Relaxed structures from a DFT study of In on Zn's site in Zn2SnO4 (P4122)

They can include metastable forms and reference structures, such as a clean host or a free molecule. Learned potentials proposed many of the starting structures, and made any amorphous part.

A periodic cell (InO64Sn16Zn31, net moment 1 μB), relaxed in DD-RSH-CAM:
112
Lattice="6.133 6.133 -8.6148 6.133 -6.133 -8.6148 -6.133 6.133 -8.6148" pbc="T T T"
Zn 4.674 6.122 -23.643
O 4.546 3.21 -21.651
O 4.553 6.049 -21.58
Zn 6.138 4.737 -21.542
O 7.729 3.203 -21.441
Zn 4.581 7.68 -20.442
O 2.946 4.541 -19.491
Sn 7.583 3.07 -19.395
O 6.229 4.558 -19.441
O 2.94 1.59 -19.29
O 6.227 1.581 -19.339
O 9.067 1.595 -19.268
O 2.924 7.73 -19.278
Zn 4.603 4.598 -18.31
O 1.623 0.073 -17.283
O 7.691 0.077 -17.281
O 1.599 2.921 -17.345
O 7.713 2.937 -17.335
O 1.579 6.222 -17.286
O 1.594 9.061 -17.333
O 4.577 0.076 -17.185
O 10.643 0.072 -17.182
Sn 3.127 1.448 -17.248
Zn 6.133 1.4 -17.233
Sn 9.142 1.449 -17.219
O 4.555 6.224 -17.182
Sn 3.069 7.582 -17.23
O 4.554 2.938 -17.132
Zn 7.663 4.598 -16.157
Zn 1.55 4.613 -16.139
Zn 1.562 10.677 -16.131
O 3.199 1.595 -15.199
O 9.326 1.589 -15.176
O 3.203 7.725 -15.182
Zn 4.745 -0.003 -15.073
O -0.109 1.581 -15.101
O 6.04 1.581 -15.127
Sn 4.684 3.07 -15.072
Zn -1.393 6.142 -15.079
Zn 4.736 6.136 -15.081
O -0.085 7.716 -15.132
Sn -1.443 9.203 -15.085
O 3.209 -1.592 -14.972
O 9.336 -1.585 -14.977
Sn -1.488 3.084 -15.044
O -0.101 4.542 -15.033
O 3.199 4.537 -14.978
O 6.037 4.558 -15.025
O -0.099 10.708 -15.041
Zn 1.577 1.55 -13.975
Zn 7.659 1.552 -13.98
Zn 1.551 7.681 -14.004
O 4.544 -2.93 -13.03
O 4.555 -0.089 -12.973
O -1.603 3.2 -13.013
O 4.537 3.203 -13.025
O -1.579 6.042 -12.984
O 4.553 6.043 -12.976
Sn 3.068 -1.45 -12.922
Zn 6.132 -1.392 -12.928
Sn 9.203 -1.446 -12.926
O 1.581 -0.09 -12.876
O 7.712 -0.092 -12.867
Zn 0.001 4.74 -12.923
Sn 3.065 4.683 -12.929
Zn 6.128 4.737 -12.925
O 1.578 6.043 -12.878
O 7.737 -2.932 -12.838
O 1.589 3.203 -12.823
O 7.719 3.211 -12.815
Zn -1.525 7.684 -11.871
Zn 4.556 7.683 -11.876
Zn 4.582 1.548 -11.847
O 2.935 -1.595 -10.873
O -3.203 4.549 -10.876
O 2.925 4.541 -10.879
O 6.242 -4.553 -10.751
Sn 7.619 -3.05 -10.805
O 6.234 -1.592 -10.818
Zn 1.397 0.002 -10.771
Zn 7.527 0.009 -10.772
Sn 1.448 3.063 -10.771
Sn 7.577 3.069 -10.766
O 0.09 4.551 -10.829
O 6.232 4.574 -10.81
Zn 1.388 6.13 -10.779
O 0.09 1.577 -10.719
O 2.93 1.593 -10.669
O 6.219 1.583 -10.719
Zn 4.583 -1.52 -9.712
Zn 4.572 4.544 -9.721
Zn -1.538 4.571 -9.699
O 1.578 0.092 -8.67
O 1.594 2.93 -8.722
In 6.132 -4.717 -8.619
O 4.555 0.089 -8.566
Zn 0 1.399 -8.618
Sn 3.066 1.448 -8.621
Zn 6.133 1.397 -8.618
O 4.536 -3.21 -8.505
O -1.593 2.931 -8.516
O 4.54 2.928 -8.518
Zn 1.538 4.571 -7.539
O 3.209 1.597 -6.572
O -0.089 1.577 -6.517
Sn -1.448 3.062 -6.468
O 3.185 -1.591 -6.361
O -0.09 4.551 -6.408
Zn 1.552 1.547 -5.409
Sn 3.065 -1.447 -4.312
O 1.581 -0.085 -4.271
Zn 1.458 -0.011 -2.209
